Relaxed structures: Pm-3m CoGa(110) on Fm-3m LiF(100)

2 cells of CoGa(110) on 3 of LiF(100), with [001] along [011]; the film is strained by +4.9% and −1.1% in the plane and −0.6% along its normal. The learned potential PET-MAD placed the film on the substrate, for up to three pairs of terminations. DFT then relaxed up to 6 Å on each side of the interface, with the rest of the substrate held and the rest of the film rigid, and the same atoms of each slab alone.

The interface (12 Co, 27 F, 12 Ga and 27 Li atoms), relaxed in r2SCAN+rVV10:
78
Lattice="2.8046 0 0 0 8.4139 0 0 0 43.2" pbc="T T F"
F 1.407 1.402 7.163
Li 0.002 2.803 7.245
F 1.407 4.207 7.163
Li 0.002 5.607 7.245
F 1.407 7.011 7.163
Li 0.002 8.412 7.245
F 0.003 -0.001 9.189
Li 1.407 1.404 9.178
F 0.003 2.804 9.189
Li 1.407 4.209 9.178
F 0.003 5.609 9.189
Li 1.407 7.013 9.178
Li 0 0 11.178
F 1.402 1.402 11.178
Li 0 2.805 11.178
F 1.402 4.207 11.178
Li 0 5.609 11.178
F 1.402 7.012 11.178
F 0 0 13.161
Li 1.402 1.402 13.161
F 0 2.805 13.161
Li 1.402 4.207 13.161
F 0 5.609 13.161
Li 1.402 7.012 13.161
Li 0 0 15.145
F 1.402 1.402 15.145
Li 0 2.805 15.145
F 1.402 4.207 15.145
Li 0 5.609 15.145
F 1.402 7.012 15.145
F 0 0 17.128
Li 1.402 1.402 17.128
F 0 2.805 17.128
Li 1.402 4.207 17.128
F 0 5.609 17.128
Li 1.402 7.012 17.128
F 1.402 1.398 19.113
Li 2.804 2.804 19.111
F 1.402 4.211 19.113
Li 2.804 5.612 19.114
F 1.402 7.012 19.118
Li 2.804 8.411 19.114
Li 1.402 1.399 21.097
F 0 2.805 21.081
Li 1.402 4.211 21.098
F 0 5.616 21.107
Li 1.402 7.012 21.112
F 0 8.407 21.105
Li 2.804 2.804 23.023
Li 0 0.02 23.075
F 1.403 1.411 23.079
F 1.403 4.197 23.081
Li 0.001 5.59 23.078
F 1.402 7.012 23.145
Ga 1.373 7.04 26.076
Ga 1.372 2.835 26.16
Co 2.774 0.724 26.377
Co 2.774 4.944 26.38
Ga 1.372 0.728 28.267
Co 2.774 2.834 28.3
Ga 1.372 4.941 28.268
Co 2.774 7.042 28.277
Ga 1.372 7.042 30.242
Co 2.774 0.729 30.268
Ga 1.372 2.834 30.252
Co 2.774 4.94 30.269
Co 2.774 2.835 32.239
Co 2.774 7.042 32.239
Ga 1.371 0.732 32.255
Ga 1.371 4.939 32.255
Co 2.773 0.73 34.203
Ga 1.371 2.833 34.236
Co 2.773 4.937 34.203
Ga 1.371 7.04 34.236
Co 2.773 2.837 36.12
Co 2.773 7.044 36.12
Ga 1.369 0.733 36.358
Ga 1.369 4.94 36.358

The strained slab of Pm-3m CoGa(110) alone (12 Co and 12 Ga atoms), relaxed in r2SCAN+rVV10:
24
Lattice="2.8046 0 0 0 8.4139 0 0 0 24" pbc="T T F"
Ga 1.372 2.844 6.899
Ga 1.372 7.051 6.899
Co 2.776 0.74 7.138
Co 2.776 4.947 7.138
Ga 1.372 0.737 9.022
Ga 1.372 4.944 9.022
Co 2.775 2.84 9.052
Co 2.775 7.046 9.052
Co 2.775 0.739 11.019
Ga 1.373 2.842 11.001
Co 2.775 4.945 11.019
Ga 1.373 7.049 11.001
Ga 1.373 0.738 12.997
Co 2.776 2.842 12.982
Ga 1.373 4.945 12.997
Co 2.776 7.049 12.982
Co 2.775 0.737 14.946
Co 2.775 4.944 14.946
Ga 1.372 2.84 14.979
Ga 1.372 7.047 14.979
Co 2.775 2.844 16.863
Co 2.775 7.051 16.863
Ga 1.371 0.74 17.101
Ga 1.371 4.947 17.101
